Relaxed surfaces of NiMo3Si4 (R3)

Miller indices refer to the conventional cell with roughly a = 6.8 Å, c = 8.2 Å. A slab's termination, or an adsorbate's site, needn't be the most stable one. Unless it was free, the lattice is the bulk crystal's, which may come from another functional.

A (10-11) slab (6 Mo, 2 Ni and 8 Si atoms), relaxed in RPBE with the first 8 atoms held:
16
Lattice="4.8274 0 0 -0.0565 4.8271 0 0 0 22.8908" pbc="T T F"
Si 1.556 2.79 6.203
Ni 0.582 0.605 6.39
Si 3.083 0.701 6.839
Mo 4.03 3.058 7.118
Mo 1.672 4.111 8.42
Si 0.622 1.548 8.564
Mo 2.975 1.706 9.524
Si 4.025 4.072 9.498
Ni 0.602 0.614 10.847
Si 1.495 3.134 10.871
Si 3.068 0.552 11.746
Mo 4.044 2.918 11.966
Mo 1.613 3.972 13.295
Si 0.657 1.434 13.369
Mo 2.995 1.855 14.073
Si 3.991 4.333 14.249

A (10-11) slab (6 Mo, 2 Ni and 8 Si atoms), relaxed in RPBE with the first 8 atoms held:
16
Lattice="4.8274 0 0 -0.0565 4.8271 0 0 0 22.8908" pbc="T T F"
Si 3.982 4.373 6.138
Mo 2.976 1.896 6.301
Si 0.638 1.476 7.013
Mo 1.606 4.01 7.095
Mo 4.035 2.966 8.431
Si 3.104 0.602 8.601
Ni 0.591 0.598 9.524
Si 1.484 3.122 9.509
Mo 2.976 1.705 10.843
Si 4.013 4.084 10.932
Si 0.618 1.64 11.798
Mo 1.668 4.131 11.951
Mo 4.018 3.081 13.293
Si 3.067 0.726 13.541
Ni 0.571 0.636 13.962
Si 1.553 2.827 14.185

A (10-11) slab with H added as an adsorbate (1 H, 12 Mo, 4 Ni and 16 Si atoms), relaxed in RPBE with the first 16 atoms held:
33
Lattice="4.7709 4.8271 0 -4.8839 4.8271 0 0 0 22.8908" pbc="T T F"
Si -0.846 4.373 6.138
Si 3.982 4.373 6.138
Mo -1.851 1.896 6.301
Mo -1.907 6.723 6.301
Si 0.638 1.476 7.013
Si 0.581 6.303 7.013
Mo -3.221 4.01 7.095
Mo 1.606 4.01 7.095
Mo -0.793 2.966 8.431
Mo -0.849 7.793 8.431
Si -1.78 5.429 8.601
Si 3.048 5.429 8.601
Ni 0.591 0.598 9.524
Si 1.484 3.122 9.509
Ni 0.534 5.425 9.524
Si 1.428 7.949 9.509
Mo -1.918 6.538 10.841
Mo 2.921 6.532 10.836
Si 4.009 4.082 10.93
Si -0.808 4.072 10.954
Si 0.594 1.63 11.773
Si 0.568 6.465 11.787
Mo -3.16 4.123 11.94
Mo 1.668 4.135 11.965
Mo -0.836 7.911 13.288
Mo -0.743 3.097 13.352
Si -1.797 5.538 13.468
Si 3.035 5.555 13.523
Ni 0.59 0.619 13.961
Ni 0.473 5.52 13.992
Si 1.645 2.694 14.157
Si 1.529 7.653 14.185
H 0.188 3.996 14.751

A (10-11) slab with H added as an adsorbate (1 H, 12 Mo, 4 Ni and 16 Si atoms), relaxed in RPBE with the first 16 atoms held:
33
Lattice="4.7709 4.8271 0 -4.8839 4.8271 0 0 0 22.8908" pbc="T T F"
Si -0.846 4.373 6.138
Si 3.982 4.373 6.138
Mo -1.851 1.896 6.301
Mo -1.907 6.723 6.301
Si 0.638 1.476 7.013
Si 0.581 6.303 7.013
Mo -3.221 4.01 7.095
Mo 1.606 4.01 7.095
Mo -0.793 2.966 8.431
Mo -0.849 7.793 8.431
Si -1.78 5.429 8.601
Si 3.048 5.429 8.601
Ni 0.591 0.598 9.524
Si 1.484 3.122 9.509
Ni 0.534 5.425 9.524
Si 1.428 7.949 9.509
Mo 2.915 6.539 10.841
Si -0.803 4.077 10.938
Si 4.01 4.076 10.945
Mo -1.913 6.529 10.854
Si 0.598 1.634 11.785
Si 0.554 6.48 11.794
Mo -3.16 4.13 11.928
Mo 1.673 4.135 11.987
Mo -0.796 3.103 13.303
Mo -0.877 7.94 13.333
Si -1.826 5.533 13.535
Si 3.013 5.616 13.496
Ni 0.506 5.524 13.95
Ni 0.591 0.631 13.977
Si 1.583 2.755 14.177
Si 1.524 7.718 14.204
H 3.017 3.242 14.978

A (10-11) slab with N added as an adsorbate (12 Mo, 1 N, 4 Ni and 16 Si atoms), relaxed in RPBE with the first 16 atoms held:
33
Lattice="4.7709 4.8271 0 -4.8839 4.8271 0 0 0 22.8908" pbc="T T F"
Si 1.556 2.79 6.203
Si 1.499 7.617 6.203
Ni 0.582 0.605 6.39
Ni 0.525 5.432 6.39
Si -1.801 5.528 6.839
Si 3.026 5.528 6.839
Mo -0.797 3.058 7.118
Mo -0.854 7.885 7.118
Mo -3.156 4.111 8.42
Mo 1.672 4.111 8.42
Si 0.622 1.548 8.564
Si 0.566 6.375 8.564
Si -0.803 4.072 9.498
Si 4.025 4.072 9.498
Mo -1.909 6.534 9.524
Mo 2.918 6.534 9.524
Ni 0.607 0.617 10.857
Si 1.525 3.134 10.912
Ni 0.554 5.414 10.868
Si 1.419 7.961 10.861
Si 2.979 5.374 11.736
Si -1.779 5.39 11.761
Mo -0.785 2.923 11.948
Mo -0.835 7.75 11.952
Si 0.765 1.449 13.228
Mo -3.187 3.955 13.296
Mo 1.649 4.001 13.368
Si 0.571 6.25 13.371
Mo -1.772 1.919 14.039
Si 4.089 4.324 14.2
Mo -1.881 6.601 14.211
Si -0.833 4.314 14.339
N 2.814 3.474 15.14

A (10-11) slab with N added as an adsorbate (12 Mo, 1 N, 4 Ni and 16 Si atoms), relaxed in RPBE with the first 16 atoms held:
33
Lattice="4.7709 4.8271 0 -4.8839 4.8271 0 0 0 22.8908" pbc="T T F"
Si -0.846 4.373 6.138
Si 3.982 4.373 6.138
Mo -1.851 1.896 6.301
Mo -1.907 6.723 6.301
Si 0.638 1.476 7.013
Si 0.581 6.303 7.013
Mo -3.221 4.01 7.095
Mo 1.606 4.01 7.095
Mo -0.793 2.966 8.431
Mo -0.849 7.793 8.431
Si -1.78 5.429 8.601
Si 3.048 5.429 8.601
Ni 0.591 0.598 9.524
Si 1.484 3.122 9.509
Ni 0.534 5.425 9.524
Si 1.428 7.949 9.509
Mo -1.9 6.523 10.836
Mo 2.917 6.537 10.839
Si -0.859 4.075 10.937
Si -0.847 8.888 10.923
Si 0.645 1.633 11.763
Si 0.54 6.441 11.778
Mo 1.664 4.126 11.913
Mo -3.176 4.128 12.111
Mo -0.693 3.111 13.304
Mo -0.857 7.939 13.29
Si 3.027 5.6 13.371
Si -1.666 5.576 13.506
Ni 0.565 0.826 14.013
Ni 0.679 5.462 14.015
Si 1.628 2.96 14.226
N 0.744 8.682 14.174
Si 1.918 7.435 14.527

A (10-11) slab with N added as an adsorbate (12 Mo, 1 N, 4 Ni and 16 Si atoms), relaxed in RPBE with the first 16 atoms held:
33
Lattice="4.7709 4.8271 0 -4.8839 4.8271 0 0 0 22.8908" pbc="T T F"
Si 1.556 2.79 6.203
Si 1.499 7.617 6.203
Ni 0.582 0.605 6.39
Ni 0.525 5.432 6.39
Si -1.801 5.528 6.839
Si 3.026 5.528 6.839
Mo -0.797 3.058 7.118
Mo -0.854 7.885 7.118
Mo -3.156 4.111 8.42
Mo 1.672 4.111 8.42
Si 0.622 1.548 8.564
Si 0.566 6.375 8.564
Si -0.803 4.072 9.498
Si 4.025 4.072 9.498
Mo -1.909 6.534 9.524
Mo 2.918 6.534 9.524
Ni 0.606 0.625 10.862
Si 1.502 3.129 10.87
Ni 0.518 5.428 10.863
Si 1.403 7.961 10.862
Si 3.016 5.38 11.72
Si -1.807 5.421 11.79
Mo -0.791 2.9 11.988
Mo -0.848 7.78 11.982
Mo 1.598 4.027 13.206
Mo -3.212 3.971 13.273
Si 0.75 1.481 13.371
Si 0.549 6.292 13.397
Mo -1.819 1.89 14.051
Si -0.832 4.307 14.286
Si 3.959 4.267 14.364
Mo -1.83 6.661 14.351
N -1.222 7.817 15.608

A (11-20) slab (18 Mo, 6 Ni and 24 Si atoms), relaxed in RPBE with the first 18 atoms held:
48
Lattice="4.8274 0 0 -0.2259 13.572 0 0 0 24.8802" pbc="T T F"
Si 3.161 1.591 10.723
Si 3.048 8.377 10.723
Si 0.622 3.355 11.217
Si 0.51 10.141 11.217
Si 1.484 6.11 11.727
Si 1.371 12.896 11.727
Mo 2.975 4.149 11.779
Mo 2.862 10.935 11.779
Mo 4.035 6.766 12.595
Mo 3.922 13.552 12.595
Mo 1.728 1.661 12.726
Mo 1.615 8.447 12.726
Si 4.081 2.4 13.511
Ni 0.591 4.325 13.511
Si 3.968 9.186 13.511
Ni 0.478 11.111 13.511
Si 3.104 4.984 14.157
Si 2.991 11.77 14.157
Si 3.911 5.331 7.72
Si 0.734 0.492 7.802
Si 0.489 7.468 7.79
Mo 2.889 7.546 8.408
Si 1.508 9.648 8.413
Mo 3.152 0.621 8.465
Si 1.674 2.655 8.565
Mo 4.089 3.341 9.141
Mo 1.663 5.141 9.148
Mo 3.89 10.255 9.174
Mo 1.566 11.939 9.317
Si 3.983 12.578 10.147
Ni 0.67 1.006 10.188
Si 4.018 5.798 10.151
Ni 0.525 7.758 10.159
Si 0.615 13.434 14.49
Si 0.627 6.599 14.611
Mo 2.951 7.529 15.073
Si 1.28 9.461 15.215
Mo 3.118 0.759 15.312
Mo 4.238 3.272 15.904
Mo 1.597 11.792 16.138
Mo 3.73 9.859 16.166
Si 1.83 2.717 16.265
Mo 1.988 5.228 16.349
Ni 0.606 0.809 16.5
Ni 0.657 7.706 16.732
Si 3.993 12.402 16.752
Si 4.371 5.674 16.922
Si 3.078 7.667 17.598

A (11-20) slab (18 Mo, 6 Ni and 24 Si atoms), relaxed in RPBE with the first 23 atoms held:
48
Lattice="4.8274 0 0 -0.2259 13.572 0 0 0 24.8802" pbc="T T F"
Si 3.911 5.331 6.47
Si 0.489 7.468 6.54
Si 0.734 0.492 6.552
Mo 3.152 0.621 7.215
Mo 2.889 7.546 7.158
Si 1.508 9.648 7.163
Si 1.674 2.655 7.315
Mo 4.089 3.341 7.891
Mo 1.663 5.141 7.898
Mo 3.89 10.255 7.924
Mo 1.566 11.939 8.067
Ni 0.67 1.006 8.938
Si 4.018 5.798 8.901
Ni 0.525 7.758 8.909
Si 3.983 12.578 8.897
Si 3.161 1.591 9.473
Si 3.048 8.377 9.473
Si 0.622 3.355 9.967
Si 0.51 10.141 9.967
Mo 2.975 4.149 10.529
Si 1.484 6.11 10.477
Mo 2.862 10.935 10.529
Si 1.371 12.896 10.477
Mo 4.041 6.779 11.348
Mo 3.909 13.536 11.394
Mo 1.769 1.663 11.528
Mo 1.606 8.457 11.496
Ni 0.627 4.364 12.237
Si 3.969 9.256 12.24
Si 4.103 2.436 12.262
Ni 0.522 11.116 12.266
Si 3.109 4.898 12.904
Si 3.034 11.717 12.942
Si 0.655 13.411 13.248
Si 0.65 6.589 13.355
Mo 2.978 7.524 13.796
Si 1.286 9.448 13.973
Mo 3.152 0.748 14.062
Mo 4.269 3.255 14.664
Mo 3.739 9.84 14.932
Mo 1.609 11.772 14.908
Si 1.86 2.705 15.022
Mo 2.019 5.227 15.097
Ni 0.633 0.788 15.261
Ni 0.68 7.692 15.477
Si 4.004 12.387 15.524
Si 4.401 5.66 15.663
Si 3.094 7.641 16.327

A (11-20) slab (18 Mo, 6 Ni and 24 Si atoms), relaxed in RPBE with the first 25 atoms held:
48
Lattice="4.8274 0 0 -0.2259 13.572 0 0 0 24.8802" pbc="T T F"
Si 3.078 7.667 6.033
Si 4.371 5.674 6.708
Ni 0.657 7.706 6.898
Si 3.993 12.402 6.878
Ni 0.606 0.809 7.13
Mo 1.988 5.228 7.281
Si 1.83 2.717 7.365
Mo 3.73 9.859 7.464
Mo 1.597 11.792 7.492
Mo 4.238 3.272 7.726
Mo 3.118 0.759 8.318
Si 1.28 9.461 8.415
Mo 2.951 7.529 8.557
Si 0.627 6.599 9.02
Si 0.615 13.434 9.14
Si 3.104 4.984 9.473
Si 2.991 11.77 9.473
Si 4.081 2.4 10.119
Ni 0.591 4.325 10.119
Si 3.968 9.186 10.119
Ni 0.478 11.111 10.119
Mo 1.728 1.661 10.904
Mo 1.615 8.447 10.904
Mo 4.035 6.766 11.035
Mo 3.922 13.552 11.035
Mo 2.957 4.138 11.904
Mo 2.867 10.927 11.865
Si 1.38 12.897 11.91
Si 1.476 6.096 11.964
Si 0.62 3.367 12.42
Si 0.52 10.139 12.455
Si 3.149 1.558 12.869
Si 3.047 8.385 12.912
Ni 0.66 1.003 13.435
Si 4.012 5.805 13.492
Ni 0.523 7.766 13.485
Si 3.983 12.577 13.488
Mo 1.566 11.94 14.323
Mo 4.064 3.326 14.49
Mo 1.652 5.144 14.511
Mo 3.882 10.257 14.475
Si 1.649 2.65 15.056
Mo 3.143 0.634 15.154
Mo 2.89 7.548 15.231
Si 1.5 9.648 15.234
Si 0.723 0.492 15.822
Si 3.924 5.324 15.913
Si 0.489 7.464 15.857

A (11-20) slab with H added as an adsorbate (1 H, 36 Mo, 12 Ni and 48 Si atoms), relaxed in RPBE with the first 46 atoms held:
97
Lattice="9.6548 0 0 -0.2259 13.572 0 0 0 24.8802" pbc="T T F"
Si 3.911 5.331 6.47
Si 8.738 5.331 6.47
Si 0.489 7.468 6.54
Si 5.316 7.468 6.54
Si 0.734 0.492 6.552
Si 5.562 0.492 6.552
Mo 3.152 0.621 7.215
Mo 7.98 0.621 7.215
Mo 2.889 7.546 7.158
Mo 7.717 7.546 7.158
Si 1.508 9.648 7.163
Si 6.336 9.648 7.163
Si 1.674 2.655 7.315
Si 6.501 2.655 7.315
Mo 4.089 3.341 7.891
Mo 8.916 3.341 7.891
Mo 1.663 5.141 7.898
Mo 6.49 5.141 7.898
Mo 3.89 10.255 7.924
Mo 8.718 10.255 7.924
Mo 1.566 11.939 8.067
Mo 6.394 11.939 8.067
Ni 0.67 1.006 8.938
Ni 5.497 1.006 8.938
Si 4.018 5.798 8.901
Si 8.845 5.798 8.901
Ni 0.525 7.758 8.909
Ni 5.352 7.758 8.909
Si 3.983 12.578 8.897
Si 8.811 12.578 8.897
Si 3.161 1.591 9.473
Si 7.988 1.591 9.473
Si 3.048 8.377 9.473
Si 7.875 8.377 9.473
Si 0.622 3.355 9.967
Si 5.45 3.355 9.967
Si 0.51 10.141 9.967
Si 5.337 10.141 9.967
Mo 2.975 4.149 10.529
Mo 7.802 4.149 10.529
Si 1.484 6.11 10.477
Si 6.312 6.11 10.477
Mo 2.862 10.935 10.529
Mo 7.689 10.935 10.529
Si 1.371 12.896 10.477
Si 6.199 12.896 10.477
Mo 4.045 6.786 11.336
Mo 8.87 6.78 11.34
Mo 3.901 13.544 11.393
Mo 8.73 13.544 11.402
Mo 1.768 1.673 11.514
Mo 6.584 1.675 11.519
Mo 1.604 8.459 11.495
Mo 6.435 8.458 11.498
Si 4.106 2.437 12.27
Si 8.935 2.438 12.266
Ni 0.687 4.312 12.349
Si 3.961 9.252 12.25
Si 8.787 9.254 12.261
Ni 0.513 11.111 12.264
Ni 5.336 11.109 12.269
Ni 5.514 4.307 12.354
Si 3.157 4.95 12.888
Si 7.984 4.927 12.903
Si 3.017 11.711 12.944
Si 7.844 11.708 12.936
Si 0.635 13.406 13.268
Si 5.41 13.417 13.28
Si 5.432 6.647 13.366
Si 0.603 6.652 13.366
Mo 2.933 7.543 13.806
Mo 7.767 7.532 13.811
Mo 7.949 0.736 13.983
Mo 3.126 0.77 14.028
Si 1.289 9.478 13.992
Si 6.131 9.475 14
Si 1.663 2.768 14.102
Si 6.514 2.755 14.186
Mo 4.139 3.343 14.718
Mo 8.982 3.344 14.715
Mo 3.762 9.866 14.902
Mo 8.591 9.897 14.919
Mo 1.596 11.806 14.917
Mo 6.439 11.824 14.907
Mo 1.903 5.195 14.991
Mo 6.718 5.204 15.009
Ni 0.544 0.923 15.215
Ni 5.468 0.876 15.279
Ni 0.625 7.705 15.49
Ni 5.447 7.702 15.492
Si 4.015 12.402 15.488
Si 8.835 12.448 15.525
H 4.035 1.652 15.632
Si 4.298 5.679 15.734
Si 9.127 5.689 15.728
Si 3.046 7.701 16.339
Si 7.868 7.708 16.34

A (11-20) slab with H added as an adsorbate (1 H, 36 Mo, 12 Ni and 48 Si atoms), relaxed in RPBE with the first 46 atoms held:
97
Lattice="9.6548 0 0 -0.2259 13.572 0 0 0 24.8802" pbc="T T F"
Si 3.911 5.331 6.47
Si 8.738 5.331 6.47
Si 0.489 7.468 6.54
Si 5.316 7.468 6.54
Si 0.734 0.492 6.552
Si 5.562 0.492 6.552
Mo 3.152 0.621 7.215
Mo 7.98 0.621 7.215
Mo 2.889 7.546 7.158
Mo 7.717 7.546 7.158
Si 1.508 9.648 7.163
Si 6.336 9.648 7.163
Si 1.674 2.655 7.315
Si 6.501 2.655 7.315
Mo 4.089 3.341 7.891
Mo 8.916 3.341 7.891
Mo 1.663 5.141 7.898
Mo 6.49 5.141 7.898
Mo 3.89 10.255 7.924
Mo 8.718 10.255 7.924
Mo 1.566 11.939 8.067
Mo 6.394 11.939 8.067
Ni 0.67 1.006 8.938
Ni 5.497 1.006 8.938
Si 4.018 5.798 8.901
Si 8.845 5.798 8.901
Ni 0.525 7.758 8.909
Ni 5.352 7.758 8.909
Si 3.983 12.578 8.897
Si 8.811 12.578 8.897
Si 3.161 1.591 9.473
Si 7.988 1.591 9.473
Si 3.048 8.377 9.473
Si 7.875 8.377 9.473
Si 0.622 3.355 9.967
Si 5.45 3.355 9.967
Si 0.51 10.141 9.967
Si 5.337 10.141 9.967
Mo 2.975 4.149 10.529
Mo 7.802 4.149 10.529
Si 1.484 6.11 10.477
Si 6.312 6.11 10.477
Mo 2.862 10.935 10.529
Mo 7.689 10.935 10.529
Si 1.371 12.896 10.477
Si 6.199 12.896 10.477
Mo 8.872 6.777 11.337
Mo 4.042 6.788 11.352
Mo 3.906 13.55 11.383
Mo 8.729 13.543 11.392
Mo 1.762 1.676 11.512
Mo 6.587 1.677 11.514
Mo 1.634 8.461 11.503
Mo 6.431 8.459 11.499
Si 8.812 9.255 12.236
Si 4.101 2.445 12.268
Si 8.93 2.436 12.256
Si 3.958 9.228 12.288
Ni 0.525 11.113 12.299
Ni 5.336 11.099 12.271
Ni 0.689 4.302 12.356
Ni 5.515 4.304 12.357
Si 7.997 4.93 12.899
Si 3.157 4.95 12.9
Si 3.021 11.741 12.927
Si 7.851 11.705 12.935
Si 0.652 6.641 13.322
Si 0.609 13.418 13.267
Si 5.422 13.421 13.267
Si 5.41 6.653 13.379
Mo 7.75 7.544 13.759
Mo 2.95 7.557 13.939
Mo 3.13 0.748 13.985
Mo 7.953 0.734 13.978
Si 1.336 9.487 14.036
Si 6.175 9.518 13.988
Si 1.691 2.753 14.147
Si 6.515 2.76 14.163
Mo 8.985 3.329 14.703
Mo 4.148 3.354 14.705
Mo 8.619 9.922 14.866
Mo 3.843 9.982 14.883
Mo 1.641 11.847 14.917
Mo 6.456 11.869 14.914
Mo 1.854 5.173 14.976
Mo 6.722 5.199 14.98
Ni 0.559 0.931 15.222
Ni 5.395 0.939 15.229
Ni 0.479 7.668 15.372
Ni 5.564 7.755 15.508
Si 4.034 12.484 15.545
Si 8.864 12.453 15.528
Si 4.286 5.764 15.63
Si 9.119 5.636 15.763
Si 7.869 7.684 16.302
Si 3.439 8.019 16.438
H 2.902 7.839 17.827

A (11-20) slab with N added as an adsorbate (36 Mo, 1 N, 12 Ni and 48 Si atoms), relaxed in RPBE with the first 46 atoms held:
97
Lattice="9.6548 0 0 -0.2259 13.572 0 0 0 24.8802" pbc="T T F"
Si 3.911 5.331 6.47
Si 8.738 5.331 6.47
Si 0.489 7.468 6.54
Si 5.316 7.468 6.54
Si 0.734 0.492 6.552
Si 5.562 0.492 6.552
Mo 3.152 0.621 7.215
Mo 7.98 0.621 7.215
Mo 2.889 7.546 7.158
Mo 7.717 7.546 7.158
Si 1.508 9.648 7.163
Si 6.336 9.648 7.163
Si 1.674 2.655 7.315
Si 6.501 2.655 7.315
Mo 4.089 3.341 7.891
Mo 8.916 3.341 7.891
Mo 1.663 5.141 7.898
Mo 6.49 5.141 7.898
Mo 3.89 10.255 7.924
Mo 8.718 10.255 7.924
Mo 1.566 11.939 8.067
Mo 6.394 11.939 8.067
Ni 0.67 1.006 8.938
Ni 5.497 1.006 8.938
Si 4.018 5.798 8.901
Si 8.845 5.798 8.901
Ni 0.525 7.758 8.909
Ni 5.352 7.758 8.909
Si 3.983 12.578 8.897
Si 8.811 12.578 8.897
Si 3.161 1.591 9.473
Si 7.988 1.591 9.473
Si 3.048 8.377 9.473
Si 7.875 8.377 9.473
Si 0.622 3.355 9.967
Si 5.45 3.355 9.967
Si 0.51 10.141 9.967
Si 5.337 10.141 9.967
Mo 2.975 4.149 10.529
Mo 7.802 4.149 10.529
Si 1.484 6.11 10.477
Si 6.312 6.11 10.477
Mo 2.862 10.935 10.529
Mo 7.689 10.935 10.529
Si 1.371 12.896 10.477
Si 6.199 12.896 10.477
Mo 4.044 6.775 11.331
Mo 8.872 6.78 11.338
Mo 3.913 13.531 11.382
Mo 8.723 13.551 11.385
Mo 1.785 1.675 11.528
Mo 6.578 1.68 11.52
Mo 1.603 8.461 11.493
Mo 6.44 8.456 11.498
Si 3.959 9.244 12.231
Si 4.101 2.398 12.341
Si 8.93 2.437 12.268
Ni 0.684 4.313 12.334
Ni 5.477 4.298 12.309
Si 8.788 9.257 12.264
Ni 0.513 11.115 12.279
Ni 5.337 11.101 12.283
Si 7.982 4.934 12.903
Si 3.123 4.974 12.886
Si 3.024 11.706 12.95
Si 7.848 11.721 12.922
Si 0.591 13.426 13.261
Si 5.4 13.42 13.276
Si 5.418 6.647 13.372
Si 0.602 6.671 13.367
Mo 7.767 7.528 13.812
Mo 2.952 7.553 13.817
Mo 7.931 0.735 13.981
Si 1.314 9.502 14.003
Si 6.16 9.494 13.985
Mo 3.092 0.737 14.141
Si 1.649 2.802 14.065
Si 6.539 2.792 14.096
Mo 8.982 3.364 14.714
Mo 4.194 3.353 14.831
Mo 3.796 9.882 14.862
Mo 8.598 9.931 14.904
Mo 6.455 11.849 14.908
Mo 1.595 11.868 14.917
Mo 1.888 5.236 14.985
Mo 6.711 5.237 14.998
Ni 0.514 0.949 15.213
Ni 5.463 0.89 15.29
Ni 0.612 7.73 15.485
Ni 5.485 7.772 15.508
Si 4.038 12.338 15.534
Si 8.839 12.473 15.548
N 3.841 1.769 15.711
Si 9.119 5.7 15.732
Si 4.285 5.791 15.703
Si 7.895 7.758 16.333
Si 3.005 7.753 16.366

A (11-20) slab with N added as an adsorbate (36 Mo, 1 N, 12 Ni and 48 Si atoms), relaxed in RPBE with the first 46 atoms held:
97
Lattice="9.6548 0 0 -0.2259 13.572 0 0 0 24.8802" pbc="T T F"
Si 3.911 5.331 6.47
Si 8.738 5.331 6.47
Si 0.489 7.468 6.54
Si 5.316 7.468 6.54
Si 0.734 0.492 6.552
Si 5.562 0.492 6.552
Mo 3.152 0.621 7.215
Mo 7.98 0.621 7.215
Mo 2.889 7.546 7.158
Mo 7.717 7.546 7.158
Si 1.508 9.648 7.163
Si 6.336 9.648 7.163
Si 1.674 2.655 7.315
Si 6.501 2.655 7.315
Mo 4.089 3.341 7.891
Mo 8.916 3.341 7.891
Mo 1.663 5.141 7.898
Mo 6.49 5.141 7.898
Mo 3.89 10.255 7.924
Mo 8.718 10.255 7.924
Mo 1.566 11.939 8.067
Mo 6.394 11.939 8.067
Ni 0.67 1.006 8.938
Ni 5.497 1.006 8.938
Si 4.018 5.798 8.901
Si 8.845 5.798 8.901
Ni 0.525 7.758 8.909
Ni 5.352 7.758 8.909
Si 3.983 12.578 8.897
Si 8.811 12.578 8.897
Si 3.161 1.591 9.473
Si 7.988 1.591 9.473
Si 3.048 8.377 9.473
Si 7.875 8.377 9.473
Si 0.622 3.355 9.967
Si 5.45 3.355 9.967
Si 0.51 10.141 9.967
Si 5.337 10.141 9.967
Mo 2.975 4.149 10.529
Mo 7.802 4.149 10.529
Si 1.484 6.11 10.477
Si 6.312 6.11 10.477
Mo 2.862 10.935 10.529
Mo 7.689 10.935 10.529
Si 1.371 12.896 10.477
Si 6.199 12.896 10.477
Mo 4.043 6.765 11.331
Mo 8.859 6.777 11.354
Mo 3.905 13.539 11.39
Mo 8.732 13.549 11.374
Mo 1.758 1.674 11.515
Mo 6.584 1.67 11.508
Mo 1.627 8.466 11.481
Mo 6.477 8.467 11.52
Si 8.922 2.445 12.234
Si 3.995 9.231 12.243
Si 4.097 2.43 12.259
Si 8.811 9.226 12.296
Ni 0.525 11.101 12.29
Ni 5.372 11.088 12.321
Ni 0.681 4.307 12.361
Ni 5.506 4.297 12.355
Si 3.168 4.927 12.912
Si 7.964 4.959 12.909
Si 7.844 11.737 12.915
Si 3.068 11.704 12.954
Si 0.628 6.657 13.317
Si 5.473 6.651 13.323
Si 0.591 13.408 13.264
Si 5.444 13.409 13.263
Mo 2.952 7.523 13.796
Si 1.47 9.544 13.949
Mo 3.129 0.734 13.989
Mo 7.967 0.751 13.975
Mo 7.79 7.571 13.958
Si 6.502 2.744 14.12
Si 6.225 9.514 14.087
Si 1.703 2.787 14.159
Mo 4.153 3.323 14.709
Mo 8.973 3.313 14.677
Mo 8.833 10.058 14.832
Mo 3.876 9.934 14.858
Mo 1.646 11.906 14.924
Mo 6.513 11.91 14.933
Mo 6.675 5.141 14.988
Mo 1.84 5.234 14.996
Ni 5.39 0.932 15.216
Ni 0.596 0.967 15.214
Ni 0.573 7.715 15.427
Ni 5.299 7.655 15.421
Si 4.068 12.448 15.532
Si 8.898 12.543 15.565
Si 4.227 5.641 15.714
Si 9.057 5.624 15.707
N 8.466 8.466 15.865
Si 2.974 7.695 16.314
Si 7.277 7.311 16.591

A (11-20) slab with N added as an adsorbate (36 Mo, 1 N, 12 Ni and 48 Si atoms), relaxed in RPBE with the first 46 atoms held:
97
Lattice="9.6548 0 0 -0.2259 13.572 0 0 0 24.8802" pbc="T T F"
Si 3.911 5.331 6.47
Si 8.738 5.331 6.47
Si 0.489 7.468 6.54
Si 5.316 7.468 6.54
Si 0.734 0.492 6.552
Si 5.562 0.492 6.552
Mo 3.152 0.621 7.215
Mo 7.98 0.621 7.215
Mo 2.889 7.546 7.158
Mo 7.717 7.546 7.158
Si 1.508 9.648 7.163
Si 6.336 9.648 7.163
Si 1.674 2.655 7.315
Si 6.501 2.655 7.315
Mo 4.089 3.341 7.891
Mo 8.916 3.341 7.891
Mo 1.663 5.141 7.898
Mo 6.49 5.141 7.898
Mo 3.89 10.255 7.924
Mo 8.718 10.255 7.924
Mo 1.566 11.939 8.067
Mo 6.394 11.939 8.067
Ni 0.67 1.006 8.938
Ni 5.497 1.006 8.938
Si 4.018 5.798 8.901
Si 8.845 5.798 8.901
Ni 0.525 7.758 8.909
Ni 5.352 7.758 8.909
Si 3.983 12.578 8.897
Si 8.811 12.578 8.897
Si 3.161 1.591 9.473
Si 7.988 1.591 9.473
Si 3.048 8.377 9.473
Si 7.875 8.377 9.473
Si 0.622 3.355 9.967
Si 5.45 3.355 9.967
Si 0.51 10.141 9.967
Si 5.337 10.141 9.967
Mo 2.975 4.149 10.529
Mo 7.802 4.149 10.529
Si 1.484 6.11 10.477
Si 6.312 6.11 10.477
Mo 2.862 10.935 10.529
Mo 7.689 10.935 10.529
Si 1.371 12.896 10.477
Si 6.199 12.896 10.477
Mo 4.008 6.757 11.379
Mo 8.845 6.786 11.36
Mo 3.913 13.556 11.384
Mo 8.738 13.552 11.386
Mo 1.753 1.676 11.494
Mo 6.576 1.678 11.496
Mo 1.637 8.459 11.465
Mo 6.463 8.451 11.478
Si 4.091 2.439 12.248
Si 8.93 2.456 12.218
Ni 0.49 11.113 12.248
Ni 5.294 11.104 12.247
Ni 5.483 4.291 12.332
Si 3.977 9.151 12.343
Si 8.802 9.185 12.342
Ni 0.68 4.338 12.361
Si 7.984 4.97 12.918
Si 3.137 4.943 12.957
Si 3.083 11.762 12.976
Si 7.916 11.751 12.974
Si 5.48 6.647 13.288
Si 0.675 6.659 13.253
Si 0.642 13.417 13.276
Si 5.467 13.423 13.278
Si 1.536 9.595 13.696
Si 6.33 9.601 13.71
Mo 7.995 0.767 13.933
Mo 3.162 0.777 13.96
Si 1.581 2.69 14.005
Si 6.429 2.7 14.058
Mo 2.949 7.5 14.084
Mo 7.764 7.547 14.063
Mo 8.89 3.3 14.676
Mo 4.095 3.327 14.831
Mo 6.582 5.09 14.934
Mo 4.036 10.004 14.887
Mo 8.905 9.992 14.9
Mo 1.631 11.832 14.958
Mo 6.447 11.833 14.951
Mo 1.742 5.064 15.051
Ni 0.607 0.927 15.239
Ni 5.416 0.936 15.248
Ni 0.489 7.61 15.283
Ni 5.34 7.721 15.322
Si 4.033 12.523 15.51
Si 8.854 12.532 15.499
Si 8.96 5.683 15.6
Si 4.249 5.797 15.707
Si 1.749 9.381 16.043
Si 6.628 9.438 16.062
N 3.168 4.412 16.226
